Relaxed structures from a DFT study of these cases:
- bis(cyclopentadienyl)cobalt adsorbed on a full inhibitor layer of (dimethylamino)trimethylsilane (bound by SiMe3(NMe2) → SiC5H14N* + ½ H2; 2.0 per nm²) on bare Co(0001)
- the reaction CoCp2 → C10H9Co* + H* (by C-H scission; CoCp2 = bis(cyclopentadienyl)cobalt) at a full inhibitor layer of (dimethylamino)trimethylsilane (bound by SiMe3(NMe2) → SiC5H14N* + ½ H2; 2.0 per nm²) on bare Co(0001)
- the reaction [C5H14NSi]* + CoCp2 → C5H5* + [C5H14NSi]Co(C5H5)* (CoCp2 = bis(cyclopentadienyl)cobalt) at a full inhibitor layer of (dimethylamino)trimethylsilane (bound by SiMe3(NMe2) → SiC5H14N* + ½ H2; 2.0 per nm²) on bare Co(0001)
- bis(cyclopentadienyl)cobalt adsorbed on a full inhibitor layer of (dimethylamino)trimethylsilane (bound by SiMe3(NMe2) → SiC5H14N* + ½ H2; 2.0 per nm²), less one molecule per cell, on bare Co(0001)
- the reaction CoCp2 → C10H9Co* + H* (by C-H scission; CoCp2 = bis(cyclopentadienyl)cobalt) at a full inhibitor layer of (dimethylamino)trimethylsilane (bound by SiMe3(NMe2) → SiC5H14N* + ½ H2; 2.0 per nm²), less one molecule per cell, on bare Co(0001)
- the reaction CoCp2 → Co(C5H5)* + C5H5* (CoCp2 = bis(cyclopentadienyl)cobalt) at a full inhibitor layer of (dimethylamino)trimethylsilane (bound by SiMe3(NMe2) → SiC5H14N* + ½ H2; 2.0 per nm²), less one molecule per cell, on bare Co(0001)
- the reaction [C5H14NSi]* + CoCp2 → C5H5* + [C5H14NSi]Co(C5H5)* (CoCp2 = bis(cyclopentadienyl)cobalt) at a full inhibitor layer of (dimethylamino)trimethylsilane (bound by SiMe3(NMe2) → SiC5H14N* + ½ H2; 2.0 per nm²), less one molecule per cell, on bare Co(0001)

They can include metastable forms and reference structures, such as a clean host or a free molecule. Learned potentials proposed many of the starting structures, and made any amorphous part.

A slab (C25Co113H52N3Si3, net moment 200.3 μB), relaxed in r2SCAN+rVV10 with the first 56 atoms held:
196
Lattice="13.0347 0 0 -6.5174 11.2884 0 0 0 27.5" pbc="T T F"
Co 3.724 0.537 6
Co 10.242 0.537 6
Co -0.466 1.344 6
Co 6.052 1.344 6
Co 1.862 2.15 6
Co 8.38 2.15 6
Co 4.19 2.957 6
Co 10.707 2.957 6
Co 0 3.763 6
Co 6.517 3.763 6
Co 2.328 4.569 6
Co 8.845 4.569 6
Co -1.862 5.375 6
Co 4.655 5.375 6
Co 0.465 6.182 6
Co 6.983 6.182 6
Co -3.724 6.988 6
Co 2.793 6.988 6
Co -1.397 7.794 6
Co 5.121 7.794 6
Co 0.931 8.601 6
Co 7.448 8.601 6
Co -3.259 9.407 6
Co 3.259 9.407 6
Co -0.931 10.213 6
Co 5.586 10.213 6
Co -5.121 11.02 6
Co 1.397 11.02 6
Co 5.121 0.269 8.001
Co 11.638 0.269 8.001
Co 0.931 1.075 8.001
Co 7.448 1.075 8.001
Co 3.259 1.881 8.001
Co 9.776 1.881 8.001
Co -0.931 2.688 8.001
Co 5.586 2.688 8.001
Co 1.397 3.494 8.001
Co 7.914 3.494 8.001
Co 3.724 4.3 8.001
Co 10.242 4.3 8.001
Co -0.465 5.107 8.001
Co 6.052 5.107 8.001
Co 1.862 5.913 8.001
Co 8.38 5.913 8.001
Co -2.328 6.719 8.001
Co 4.19 6.719 8.001
Co 0 7.526 8.001
Co 6.517 7.526 8.001
Co -4.19 8.332 8.001
Co 2.328 8.332 8.001
Co -1.862 9.138 8.001
Co 4.655 9.138 8.001
Co 0.466 9.945 8.001
Co 6.983 9.945 8.001
Co -3.724 10.751 8.001
Co 2.793 10.751 8.001
Co -0.456 1.34 10.024
Co 6.527 3.758 10.032
Co 8.844 4.577 10.047
Co 4.658 5.384 10.037
Co 6.982 6.197 10.047
Co -3.717 6.995 10.036
Co -1.39 7.806 10.035
Co 0.933 8.611 10.031
Co -5.105 11.022 10.04
Co 1.411 11.02 10.039
Co 3.745 0.54 10.106
Co 10.237 0.572 10.072
Co 6.036 1.322 10.094
Co 8.401 2.146 10.076
Co 1.879 2.17 10.061
Co 10.689 2.949 10.066
Co 4.191 2.952 10.061
Co 0.005 3.772 10.074
Co 2.326 4.587 10.078
Co -1.841 5.376 10.053
Co 0.474 6.185 10.092
Co 2.785 6.976 10.074
Co 5.113 7.809 10.102
Co 7.442 8.596 10.062
Co -3.261 9.419 10.057
Co 3.295 9.407 10.091
Co -0.939 10.248 10.097
Co 5.571 10.2 10.093
Co 0.909 1.09 11.926
Co -0.936 2.674 11.921
Co 3.766 4.3 11.942
Co 6.068 5.103 11.928
Co 8.385 5.923 11.948
Co -2.337 6.724 11.948
Co 2.305 8.337 11.946
Co 11.634 0.271 11.967
Co 7.462 1.064 11.975
Co 3.266 1.888 12.031
Co 5.609 2.717 11.982
Co 1.426 3.498 12.018
Co 7.933 3.503 11.993
Co 10.244 4.321 11.954
Co 4.153 6.711 12.004
Co 6.53 7.52 12.032
Co -0.004 7.567 11.961
Co -4.192 8.339 11.958
Co -1.851 9.116 11.957
Co 0.487 9.965 11.965
Co 7.013 9.965 11.955
Co -3.719 10.749 12.019
Co 2.799 10.767 11.958
Co -0.477 5.124 12.055
Co 1.832 5.877 12.119
Co 9.81 1.925 12.2
Co 4.683 9.15 12.247
Co 5.136 0.242 12.279
H 7.011 2.414 12.939
C 0.838 4.873 13.732
C 5.081 7.566 13.684
C 3.509 0.599 13.751
H -0.304 4.81 13.837
H 1.16 3.814 13.915
H 4.398 6.715 13.933
H 6.09 7.209 13.975
H 3.022 1.545 14.068
C 10.062 1.883 14.096
H -3.709 11.086 14.05
H 0.452 7.5 14.244
H 2.662 8.345 14.156
H 5.167 2.513 14.264
H -1.853 8.379 14.315
N 4.806 0.444 14.437
H -5.641 10.689 14.381
H 9.595 5.567 14.455
N 4.708 8.755 14.459
H -1.058 2.921 14.649
H 7.23 4.33 14.601
H 8.17 0.873 14.711
H -3.433 8.971 14.81
H 12.501 0.317 14.866
H 4.305 4.549 14.861
N 1.295 5.668 14.86
C 3.325 8.721 14.945
C 9.13 1.268 15.013
C 5.241 1.719 15.018
C 11.12 2.341 14.97
C 0.45 6.813 15.112
H 7.785 7.744 15.124
C -2.398 8.856 15.138
H 2.997 9.728 15.205
C 6.707 10.869 15.216
H 6.282 1.664 15.337
C 9.183 5.097 15.342
H -0.598 6.518 15.274
H 0.729 9.938 15.254
C 7.931 4.443 15.42
H 1.776 2.508 15.586
Si 5.889 9.284 15.708
Si -1.637 10.454 15.683
Co 9.453 3.118 15.84
H 3.205 8.061 15.816
H 4.606 2.008 15.867
C 4.047 4.908 15.863
H 0.754 0.013 16.048
H 4.477 5.906 15.977
H 0.801 7.373 15.976
C 7.172 7.96 16.003
H -2.397 8.163 15.988
C 0.152 10.22 16.14
Si 2.204 4.926 16.161
C 9.674 1.194 16.333
C 10.929 1.866 16.306
H 6.725 7.018 16.334
C 1.606 3.171 16.439
H 0.533 3.163 16.647
H 4.535 4.255 16.594
C 9.83 4.965 16.611
H 0.589 11.124 16.567
C 7.798 3.904 16.738
H 7.846 8.303 16.795
H 2.919 0.128 16.871
H -2.216 5.325 16.854
H 0.25 9.424 16.883
H 11.592 2.014 17.147
H 6.965 3.321 17.101
H 9.203 0.758 17.203
C -2.613 11.051 17.175
H 2.118 2.732 17.301
C 4.985 9.507 17.336
H 4.154 10.21 17.278
C 8.96 4.254 17.485
H 4.402 0.565 17.724
C 1.898 5.887 17.741
H 2.255 6.919 17.686
H 4.602 8.558 17.72
H -2.771 10.222 17.87
H 0.841 5.911 18.017
H 5.698 9.894 18.069
H 9.175 3.962 18.502
H 2.443 5.402 18.556

A slab (C20Co113H38N2Si2, net moment 200.9 μB), relaxed in r2SCAN+rVV10 with the first 56 atoms held:
175
Lattice="13.0347 0 0 -6.5174 11.2884 0 0 0 27.5" pbc="T T F"
Co 3.724 0.537 6
Co 10.242 0.537 6
Co -0.466 1.344 6
Co 6.052 1.344 6
Co 1.862 2.15 6
Co 8.38 2.15 6
Co 4.19 2.957 6
Co 10.707 2.957 6
Co 0 3.763 6
Co 6.517 3.763 6
Co 2.328 4.569 6
Co 8.845 4.569 6
Co -1.862 5.375 6
Co 4.655 5.375 6
Co 0.465 6.182 6
Co 6.983 6.182 6
Co -3.724 6.988 6
Co 2.793 6.988 6
Co -1.397 7.794 6
Co 5.121 7.794 6
Co 0.931 8.601 6
Co 7.448 8.601 6
Co -3.259 9.407 6
Co 3.259 9.407 6
Co -0.931 10.213 6
Co 5.586 10.213 6
Co -5.121 11.02 6
Co 1.397 11.02 6
Co 5.121 0.269 8.001
Co 11.638 0.269 8.001
Co 0.931 1.075 8.001
Co 7.448 1.075 8.001
Co 3.259 1.881 8.001
Co 9.776 1.881 8.001
Co -0.931 2.688 8.001
Co 5.586 2.688 8.001
Co 1.397 3.494 8.001
Co 7.914 3.494 8.001
Co 3.724 4.3 8.001
Co 10.242 4.3 8.001
Co -0.465 5.107 8.001
Co 6.052 5.107 8.001
Co 1.862 5.913 8.001
Co 8.38 5.913 8.001
Co -2.328 6.719 8.001
Co 4.19 6.719 8.001
Co 0 7.526 8.001
Co 6.517 7.526 8.001
Co -4.19 8.332 8.001
Co 2.328 8.332 8.001
Co -1.862 9.138 8.001
Co 4.655 9.138 8.001
Co 0.466 9.945 8.001
Co 6.983 9.945 8.001
Co -3.724 10.751 8.001
Co 2.793 10.751 8.001
Co 10.251 0.548 10.046
Co -0.457 1.347 10.043
Co 6.524 3.765 10.045
Co 2.334 4.577 10.047
Co 6.993 6.186 10.043
Co -3.711 6.996 10.049
Co -1.383 7.808 10.045
Co 7.459 8.606 10.045
Co 1.412 11.022 10.04
Co 3.746 0.546 10.116
Co 6.035 1.328 10.099
Co 1.878 2.154 10.058
Co 8.38 2.157 10.052
Co 4.187 2.963 10.064
Co 10.715 2.965 10.054
Co 0.007 3.767 10.056
Co 8.855 4.572 10.055
Co -1.855 5.382 10.055
Co 4.659 5.398 10.061
Co 0.469 6.189 10.052
Co 2.799 6.995 10.082
Co 5.123 7.813 10.108
Co 0.953 8.61 10.064
Co -3.249 9.429 10.068
Co 3.289 9.402 10.115
Co -0.931 10.248 10.099
Co 5.576 10.194 10.094
Co -5.105 11.025 10.054
Co 11.646 0.282 11.965
Co 0.901 1.087 11.954
Co 7.462 1.084 11.964
Co 3.246 1.905 12.037
Co 9.786 1.899 11.97
Co -0.931 2.701 11.982
Co 5.606 2.727 11.96
Co 1.397 3.499 11.967
Co 7.931 3.498 11.984
Co 3.726 4.319 11.966
Co 10.25 4.304 11.983
Co -0.471 5.11 11.981
Co 6.057 5.119 11.961
Co 1.836 5.884 11.963
Co 8.4 5.906 11.967
Co -2.324 6.711 11.973
Co 4.19 6.732 12.044
Co 0.011 7.524 11.974
Co 6.575 7.516 11.961
Co -4.171 8.343 11.957
Co 2.336 8.325 12.049
Co -1.841 9.11 11.969
Co 0.481 9.944 11.971
Co 6.999 9.954 11.965
Co -3.726 10.762 12.042
Co 2.789 10.797 11.956
Co 5.144 0.263 12.266
Co 4.694 9.144 12.257
C 3.551 0.67 13.765
C 3.624 8.028 13.778
H 3.109 1.629 14.105
H 5.284 2.562 14.139
H 3.961 7.03 14.119
H 2.575 8.138 14.123
H -3.661 11.168 14.108
H 7.313 7.221 14.249
H 2.875 10.484 14.15
N 4.896 0.488 14.342
H -1.896 8.361 14.333
N 4.47 9.1 14.334
H 0.574 4.59 14.585
H 10.394 2.209 14.671
H -5.752 10.372 14.725
H 0.61 1.932 14.837
H -2.622 4.867 14.83
C 3.689 10.237 14.846
C 5.45 1.751 14.864
H 6.024 6.233 14.943
H -3.421 9.032 14.916
H 0.735 9.703 14.866
H 4.329 11.116 14.929
H 6.525 1.658 15.016
C 6.657 7.105 15.122
C -2.364 8.909 15.16
C 0.641 4.058 15.527
Si 5.72 8.649 15.542
C 10.369 2.767 15.599
Si -1.47 10.484 15.579
C 0.673 2.631 15.661
C 10.381 4.198 15.682
C 6.858 10.114 15.703
H 4.957 2.054 15.797
H 3.228 10.008 15.815
C 0.34 10.128 15.795
H 7.305 6.874 15.975
H -2.299 8.265 16.047
H 0.925 11.017 16.037
H 6.337 10.996 16.081
H -5.353 9.887 16.387
Co -0.985 3.428 16.606
H 0.492 9.395 16.594
C 0.704 4.633 16.823
H 3.303 0.313 16.95
C 10.367 2.249 16.916
C 0.713 2.326 17.043
H 3.986 7.645 17.014
C 10.364 4.565 17.051
H 0.674 5.687 17.051
H 10.395 1.206 17.194
C 4.825 8.331 17.162
C -2.237 11.156 17.157
H -2.639 5.57 17.442
H 0.707 1.341 17.483
H 4.895 0.627 17.644
H 4.439 9.239 17.629
C 10.417 3.361 17.818
C 0.69 3.566 17.764
H 5.507 7.858 17.873
H -2.389 10.344 17.872
H 0.681 3.667 18.839
H 10.463 3.298 18.894

A slab (C20Co113H38N2Si2, net moment 200.9 μB), relaxed in r2SCAN+rVV10 with the first 56 atoms held:
175
Lattice="13.0347 0 0 -6.5174 11.2884 0 0 0 27.5" pbc="T T F"
Co 3.724 0.537 6
Co 10.242 0.537 6
Co -0.466 1.344 6
Co 6.052 1.344 6
Co 1.862 2.15 6
Co 8.38 2.15 6
Co 4.19 2.957 6
Co 10.707 2.957 6
Co 0 3.763 6
Co 6.517 3.763 6
Co 2.328 4.569 6
Co 8.845 4.569 6
Co -1.862 5.375 6
Co 4.655 5.375 6
Co 0.465 6.182 6
Co 6.983 6.182 6
Co -3.724 6.988 6
Co 2.793 6.988 6
Co -1.397 7.794 6
Co 5.121 7.794 6
Co 0.931 8.601 6
Co 7.448 8.601 6
Co -3.259 9.407 6
Co 3.259 9.407 6
Co -0.931 10.213 6
Co 5.586 10.213 6
Co -5.121 11.02 6
Co 1.397 11.02 6
Co 5.121 0.269 8.001
Co 11.638 0.269 8.001
Co 0.931 1.075 8.001
Co 7.448 1.075 8.001
Co 3.259 1.881 8.001
Co 9.776 1.881 8.001
Co -0.931 2.688 8.001
Co 5.586 2.688 8.001
Co 1.397 3.494 8.001
Co 7.914 3.494 8.001
Co 3.724 4.3 8.001
Co 10.242 4.3 8.001
Co -0.465 5.107 8.001
Co 6.052 5.107 8.001
Co 1.862 5.913 8.001
Co 8.38 5.913 8.001
Co -2.328 6.719 8.001
Co 4.19 6.719 8.001
Co 0 7.526 8.001
Co 6.517 7.526 8.001
Co -4.19 8.332 8.001
Co 2.328 8.332 8.001
Co -1.862 9.138 8.001
Co 4.655 9.138 8.001
Co 0.466 9.945 8.001
Co 6.983 9.945 8.001
Co -3.724 10.751 8.001
Co 2.793 10.751 8.001
Co 10.248 0.548 10.047
Co -0.46 1.346 10.045
Co 6.521 3.765 10.045
Co 2.331 4.575 10.043
Co 0.466 6.187 10.05
Co 6.991 6.185 10.045
Co -1.386 7.806 10.044
Co 7.457 8.604 10.044
Co 1.409 11.021 10.04
Co 3.744 0.543 10.112
Co 6.033 1.328 10.099
Co 1.874 2.152 10.055
Co 8.379 2.155 10.054
Co 4.185 2.96 10.06
Co 10.712 2.964 10.06
Co 0.003 3.765 10.056
Co 8.854 4.57 10.058
Co -1.858 5.379 10.057
Co 4.658 5.398 10.06
Co -3.713 6.993 10.05
Co 2.797 6.994 10.082
Co 5.121 7.811 10.109
Co 0.952 8.609 10.063
Co -3.251 9.426 10.068
Co 3.287 9.401 10.116
Co -0.933 10.245 10.099
Co 5.573 10.194 10.093
Co -5.107 11.024 10.052
Co 11.644 0.281 11.965
Co 0.901 1.086 11.955
Co 7.457 1.083 11.964
Co 3.243 1.902 12.027
Co 9.784 1.899 11.98
Co -0.933 2.7 11.99
Co 5.602 2.728 11.96
Co 1.393 3.498 11.963
Co 7.927 3.497 11.984
Co 3.725 4.318 11.958
Co 10.248 4.302 11.994
Co -0.47 5.107 11.981
Co 6.053 5.12 11.964
Co 1.834 5.881 11.96
Co 8.397 5.904 11.969
Co -2.325 6.709 11.974
Co 4.185 6.732 12.05
Co 0.011 7.524 11.969
Co 6.571 7.516 11.962
Co -4.174 8.342 11.957
Co -1.842 9.108 11.972
Co 0.479 9.942 11.973
Co 6.998 9.953 11.962
Co -3.728 10.758 12.038
Co 2.786 10.796 11.955
Co 2.336 8.322 12.051
Co 5.143 0.263 12.26
Co 4.691 9.145 12.251
C 3.546 0.658 13.75
C 3.627 8.046 13.788
H 3.091 1.611 14.088
H 5.232 2.578 14.118
H 3.965 7.053 14.143
H 2.579 8.166 14.131
H 2.855 10.488 14.139
H -3.659 11.15 14.093
H 7.337 7.299 14.231
N 4.891 0.497 14.329
H -1.869 8.396 14.327
N 4.469 9.128 14.328
H 2.829 4.327 14.624
H 0.781 6.77 14.718
H -5.893 10.544 14.729
C 5.427 1.772 14.842
H 0.8 2.589 14.785
H -1.259 5.063 14.842
C 3.683 10.267 14.829
H 6.068 6.292 14.934
H -3.396 9.026 14.949
H 0.747 9.708 14.95
H 4.308 11.158 14.887
H 6.506 1.7 14.976
C 6.689 7.174 15.109
C -2.332 8.922 15.172
C 2.451 3.901 15.547
Si 5.724 8.697 15.538
C 1.364 2.964 15.631
C 0.333 6.418 15.639
Si -1.473 10.514 15.591
C -0.768 5.501 15.702
C 6.825 10.189 15.718
H 4.941 2.067 15.781
H 3.234 10.05 15.806
C 0.343 10.208 15.835
H 7.35 6.954 15.956
H -2.233 8.263 16.043
H 0.913 11.125 15.997
H 6.321 11.017 16.223
H -5.315 9.94 16.294
Co 0.905 4.709 16.624
H 0.497 9.552 16.696
H 3.272 0.368 16.911
C 2.91 4.172 16.859
C 1.143 2.674 16.998
C 0.713 6.752 16.963
H 4.039 7.575 16.974
H 3.701 4.855 17.13
C -1.06 5.257 17.064
C 4.821 8.322 17.144
C -2.276 11.204 17.142
H 1.53 7.396 17.252
H 0.371 2.036 17.399
H -1.813 4.584 17.443
H 4.85 0.673 17.638
H 4.358 9.199 17.601
C 2.059 3.466 17.762
C -0.108 5.986 17.847
H 5.521 7.902 17.871
H -2.451 10.397 17.858
H 2.114 3.5 18.84
H -0.038 5.977 18.925

A slab (C10Co112H28N2Si2, net moment 200.3 μB), relaxed in r2SCAN+rVV10 with the first 56 atoms held:
154
Lattice="13.0347 0 0 -6.5174 11.2884 0 0 0 25" pbc="T T F"
Co 3.724 0.537 6
Co 10.242 0.537 6
Co -0.466 1.344 6
Co 6.052 1.344 6
Co 1.862 2.15 6
Co 8.38 2.15 6
Co 4.19 2.957 6
Co 10.707 2.957 6
Co 0 3.763 6
Co 6.517 3.763 6
Co 2.328 4.569 6
Co 8.845 4.569 6
Co -1.862 5.375 6
Co 4.655 5.375 6
Co 0.465 6.182 6
Co 6.983 6.182 6
Co -3.724 6.988 6
Co 2.793 6.988 6
Co -1.397 7.794 6
Co 5.121 7.794 6
Co 0.931 8.601 6
Co 7.448 8.601 6
Co -3.259 9.407 6
Co 3.259 9.407 6
Co -0.931 10.213 6
Co 5.586 10.213 6
Co -5.121 11.02 6
Co 1.397 11.02 6
Co 5.121 0.269 8.001
Co 11.638 0.269 8.001
Co 0.931 1.075 8.001
Co 7.448 1.075 8.001
Co 3.259 1.881 8.001
Co 9.776 1.881 8.001
Co -0.931 2.688 8.001
Co 5.586 2.688 8.001
Co 1.397 3.494 8.001
Co 7.914 3.494 8.001
Co 3.724 4.3 8.001
Co 10.242 4.3 8.001
Co -0.465 5.107 8.001
Co 6.052 5.107 8.001
Co 1.862 5.913 8.001
Co 8.38 5.913 8.001
Co -2.328 6.719 8.001
Co 4.19 6.719 8.001
Co 0 7.526 8.001
Co 6.517 7.526 8.001
Co -4.19 8.332 8.001
Co 2.328 8.332 8.001
Co -1.862 9.138 8.001
Co 4.655 9.138 8.001
Co 0.466 9.945 8.001
Co 6.983 9.945 8.001
Co -3.724 10.751 8.001
Co 2.793 10.751 8.001
Co 10.249 0.551 10.047
Co -0.457 1.348 10.044
Co 6.523 3.766 10.043
Co 2.333 4.576 10.048
Co 6.992 6.186 10.042
Co -3.711 6.995 10.047
Co -1.383 7.808 10.044
Co 7.459 8.606 10.043
Co 1.412 11.022 10.04
Co 3.745 0.548 10.113
Co 6.035 1.329 10.096
Co 1.876 2.155 10.06
Co 8.38 2.157 10.052
Co 4.186 2.963 10.063
Co 10.715 2.966 10.059
Co 0.007 3.768 10.06
Co 8.856 4.572 10.056
Co -1.854 5.38 10.057
Co 4.659 5.398 10.058
Co 0.468 6.188 10.053
Co 2.799 6.995 10.081
Co 5.124 7.813 10.106
Co 0.953 8.611 10.063
Co -3.249 9.43 10.066
Co 3.29 9.403 10.115
Co -0.931 10.247 10.099
Co 5.576 10.195 10.091
Co -5.105 11.027 10.051
Co 11.645 0.281 11.961
Co 0.903 1.088 11.955
Co 7.457 1.084 11.962
Co 3.247 1.906 12.036
Co 9.785 1.9 11.975
Co -0.93 2.702 11.986
Co 5.606 2.725 11.958
Co 1.397 3.5 11.974
Co 7.928 3.498 11.98
Co 3.728 4.319 11.964
Co 10.249 4.303 11.991
Co -0.468 5.11 11.987
Co 6.055 5.118 11.957
Co 1.839 5.885 11.964
Co 8.399 5.905 11.964
Co -2.323 6.711 11.968
Co 4.192 6.735 12.04
Co 0.013 7.526 11.969
Co 6.574 7.514 11.962
Co -4.173 8.344 11.951
Co 2.338 8.326 12.047
Co -1.843 9.11 11.969
Co 0.48 9.945 11.974
Co 6.999 9.953 11.959
Co -3.727 10.763 12.033
Co 2.789 10.797 11.956
Co 5.142 0.263 12.259
Co 4.694 9.146 12.253
C 3.547 0.658 13.755
C 3.637 8.049 13.774
H 3.105 1.615 14.1
H 5.303 2.538 14.148
H 3.976 7.054 14.121
H 2.584 8.157 14.109
H 2.866 10.493 14.129
H -3.667 11.155 14.088
H 7.323 7.265 14.233
N 4.891 0.465 14.325
H -1.958 8.338 14.274
N 4.476 9.127 14.319
H 0.718 9.665 14.733
H -5.786 10.442 14.688
C 3.691 10.268 14.82
C 5.453 1.718 14.864
H 6.027 6.279 14.921
H -3.46 9.043 14.879
H 4.322 11.156 14.884
H 6.525 1.608 15.025
C 6.663 7.148 15.103
C -2.404 8.891 15.111
Si 5.733 8.693 15.535
Si -1.463 10.433 15.54
C 0.344 10.041 15.691
C 6.876 10.155 15.678
H 4.957 2.011 15.798
H 3.243 10.049 15.795
H 7.311 6.908 15.954
H -2.348 8.23 15.984
H 0.945 10.906 15.977
H 6.394 11.029 16.119
H -5.299 9.895 16.303
H 0.499 9.26 16.441
H 3.368 0.239 17.007
H 4.035 7.655 17.025
C 4.847 8.377 17.155
C -2.159 11.088 17.154
H 4.994 0.552 17.623
H 4.429 9.279 17.603
H 5.549 7.948 17.874
H -2.27 10.264 17.863

A slab (C10Co112H28N2Si2, net moment 200.3 μB), relaxed in r2SCAN+rVV10 with the first 56 atoms held:
154
Lattice="13.0347 0 0 -6.5174 11.2884 0 0 0 25" pbc="T T F"
Co 3.724 0.537 6
Co 10.242 0.537 6
Co -0.466 1.344 6
Co 6.052 1.344 6
Co 1.862 2.15 6
Co 8.38 2.15 6
Co 4.19 2.957 6
Co 10.707 2.957 6
Co 0 3.763 6
Co 6.517 3.763 6
Co 2.328 4.569 6
Co 8.845 4.569 6
Co -1.862 5.375 6
Co 4.655 5.375 6
Co 0.465 6.182 6
Co 6.983 6.182 6
Co -3.724 6.988 6
Co 2.793 6.988 6
Co -1.397 7.794 6
Co 5.121 7.794 6
Co 0.931 8.601 6
Co 7.448 8.601 6
Co -3.259 9.407 6
Co 3.259 9.407 6
Co -0.931 10.213 6
Co 5.586 10.213 6
Co -5.121 11.02 6
Co 1.397 11.02 6
Co 5.121 0.269 8.001
Co 11.638 0.269 8.001
Co 0.931 1.075 8.001
Co 7.448 1.075 8.001
Co 3.259 1.881 8.001
Co 9.776 1.881 8.001
Co -0.931 2.688 8.001
Co 5.586 2.688 8.001
Co 1.397 3.494 8.001
Co 7.914 3.494 8.001
Co 3.724 4.3 8.001
Co 10.242 4.3 8.001
Co -0.465 5.107 8.001
Co 6.052 5.107 8.001
Co 1.862 5.913 8.001
Co 8.38 5.913 8.001
Co -2.328 6.719 8.001
Co 4.19 6.719 8.001
Co 0 7.526 8.001
Co 6.517 7.526 8.001
Co -4.19 8.332 8.001
Co 2.328 8.332 8.001
Co -1.862 9.138 8.001
Co 4.655 9.138 8.001
Co 0.466 9.945 8.001
Co 6.983 9.945 8.001
Co -3.724 10.751 8.001
Co 2.793 10.751 8.001
Co 10.249 0.55 10.046
Co -0.457 1.349 10.044
Co 6.523 3.766 10.044
Co 2.333 4.576 10.049
Co 6.992 6.186 10.043
Co -3.711 6.995 10.048
Co -1.383 7.807 10.043
Co 7.459 8.606 10.044
Co 1.412 11.022 10.039
Co 3.745 0.547 10.113
Co 6.034 1.329 10.098
Co 1.877 2.155 10.06
Co 8.38 2.157 10.052
Co 4.186 2.963 10.064
Co 10.715 2.966 10.059
Co 0.007 3.768 10.06
Co 8.856 4.572 10.056
Co -1.854 5.38 10.058
Co 4.659 5.398 10.06
Co 0.468 6.188 10.052
Co 2.799 6.995 10.082
Co 5.124 7.813 10.107
Co 0.953 8.61 10.063
Co -3.25 9.429 10.065
Co 3.289 9.403 10.113
Co -0.931 10.247 10.098
Co 5.576 10.196 10.09
Co -5.106 11.027 10.05
Co 11.645 0.283 11.96
Co 0.902 1.087 11.955
Co 7.458 1.084 11.963
Co 3.247 1.906 12.037
Co 9.784 1.9 11.974
Co -0.93 2.702 11.986
Co 5.605 2.725 11.961
Co 1.397 3.5 11.974
Co 7.927 3.498 11.981
Co 3.728 4.318 11.966
Co 10.249 4.303 11.991
Co -0.469 5.111 11.991
Co 6.055 5.119 11.96
Co 1.838 5.884 11.964
Co 8.399 5.906 11.964
Co -2.325 6.711 11.969
Co 4.192 6.734 12.041
Co 0.011 7.526 11.968
Co 6.574 7.514 11.961
Co -4.172 8.345 11.953
Co 2.336 8.325 12.045
Co -1.844 9.108 11.966
Co 0.481 9.945 11.97
Co 6.997 9.954 11.96
Co -3.727 10.761 12.033
Co 2.788 10.797 11.954
Co 4.693 9.147 12.249
Co 5.141 0.261 12.261
C 3.545 0.646 13.752
C 3.637 8.054 13.77
H 3.098 1.603 14.097
H 3.978 7.062 14.123
H 2.584 8.165 14.105
H 2.849 10.487 14.126
H -3.672 11.142 14.079
H 5.3 2.525 14.159
H 7.35 7.326 14.227
N 4.884 0.453 14.332
H -2.048 8.342 14.252
N 4.473 9.136 14.312
H 0.672 9.567 14.667
H -5.824 10.492 14.702
C 3.689 10.281 14.806
H 4.313 11.174 14.845
C 5.437 1.706 14.879
H 6.064 6.31 14.891
H -3.505 9.063 14.937
H 6.506 1.597 15.058
C 6.687 7.186 15.091
C -2.443 8.889 15.119
Si 5.728 8.71 15.532
Si -1.458 10.409 15.532
C 0.347 9.993 15.624
C 6.844 10.191 15.691
H 4.926 1.999 15.804
H 3.259 10.075 15.793
H 0.966 10.866 15.833
H 7.333 6.943 15.943
H -2.357 8.212 15.977
H 6.346 11.053 16.138
H -5.327 9.943 16.314
H 0.532 9.25 16.405
H 4.037 7.63 16.998
H 3.44 0.229 17.068
C 4.834 8.364 17.143
C -2.089 11.06 17.173
H 5.093 0.51 17.623
H 4.397 9.254 17.598
H 5.537 7.939 17.864
H -2.187 10.231 17.878
